Relaxed structures: I41/amd TiO2(101) on Cmcm Ta3N5(001)

1 cell of TiO2(101) on 1 of Ta3N5(001), with [010] along [100]; the film is strained by +2.3% and +0.0% in the plane and −0.8% along its normal. The learned potential PET-MAD placed the film on the substrate, for up to three pairs of terminations. DFT then relaxed up to 6 Å on each side of the interface, with the rest of the substrate held and the rest of the film rigid, and the same atoms of each slab alone.

The strained slab of I41/amd TiO2(101) alone (24 O and 12 Ti atoms), relaxed in r2SCAN+rVV10:
36
Lattice="3.874 0 0 1.937 5.1202 0 0 0 33.6" pbc="T T F"
O 3.886 0.796 6.952
O 3.885 3.826 7.637
Ti 1.948 4.312 7.806
O 1.948 2.354 8.307
Ti 3.887 2.01 8.361
O 3.886 0.123 9.313
O 3.886 2.381 10.38
Ti 3.887 0.599 11.196
O 1.949 0.221 11.308
O 1.949 3.856 11.876
Ti 3.887 3.525 11.984
O 3.886 1.657 12.728
O 3.889 3.832 13.885
Ti 3.889 1.965 14.627
O 1.949 1.615 14.758
O 3.887 0.152 15.345
Ti 3.887 4.923 15.474
O 3.886 3.056 16.218
O 1.952 0.111 17.375
Ti 3.889 3.364 18.118
O 1.949 3.013 18.249
O 3.887 1.551 18.836
Ti 1.95 1.202 18.965
O 3.886 4.455 19.709
O 1.952 1.51 20.866
Ti 3.889 4.763 21.608
O 1.949 4.412 21.739
O 3.887 2.939 22.28
Ti 1.956 2.563 22.397
O 1.948 0.776 23.214
O 1.948 3.03 24.28
Ti 1.944 1.156 25.241
O 3.885 0.81 25.289
Ti 1.948 3.974 25.778
O 3.885 4.449 25.96
O 1.946 2.366 26.644
